Relaxed crystal structures

Ta8Nb (I4/mmm), relaxed in r2SCAN:
{"group": "I4/mmm", "cell": {"a": 9.913, "c": 3.303}, "sites": [["Nb", "2a", 0, 0, 0], ["Ta", "8h", 0.3336, 0.3336, 0], ["Ta", "8i", 0.334, 0, 0]]}

HfTa8 (I4/mmm), relaxed in r2SCAN:
{"group": "I4/mmm", "cell": {"a": 10.003, "c": 3.321}, "sites": [["Hf", "2a", 0, 0, 0], ["Ta", "8h", 0.3277, 0.3277, 0], ["Ta", "8i", 0.3343, 0, 0]]}

TiTa2 (I4/mmm), relaxed in PBE:
{"group": "I4/mmm", "cell": {"a": 3.328, "c": 9.702}, "sites": [["Ti", "2a", 0, 0, 0], ["Ta", "4e", 0, 0, 0.33]]}

HfTa8 (I4/mmm), relaxed in r2SCAN:
{"group": "I4/mmm", "cell": {"a": 3.328, "c": 30.058}, "sites": [["Hf", "2a", 0, 0, 0], ["Ta", "4e", 0, 0, 0.1133], ["Ta", "4e", 0, 0, 0.2231], ["Ta", "4e", 0, 0, 0.3319], ["Ta", "4e", 0, 0, 0.4383]]}

Ta8Al (I4/mmm), relaxed in PBE:
{"group": "I4/mmm", "cell": {"a": 9.756, "c": 3.416}, "sites": [["Al", "2a", 0, 0, 0], ["Ta", "8h", 0.3338, 0.3338, 0], ["Ta", "8i", 0.3313, 0, 0]]}

TiTa7 (I4/mmm), relaxed in r2SCAN:
{"group": "I4/mmm", "cell": {"a": 4.666, "c": 13.194}, "sites": [["Ti", "2a", 0, 0, 0], ["Ta", "2b", 0, 0, 0.5], ["Ta", "4e", 0, 0, 0.2489], ["Ta", "8g", 0, 0.5, 0.1256]]}
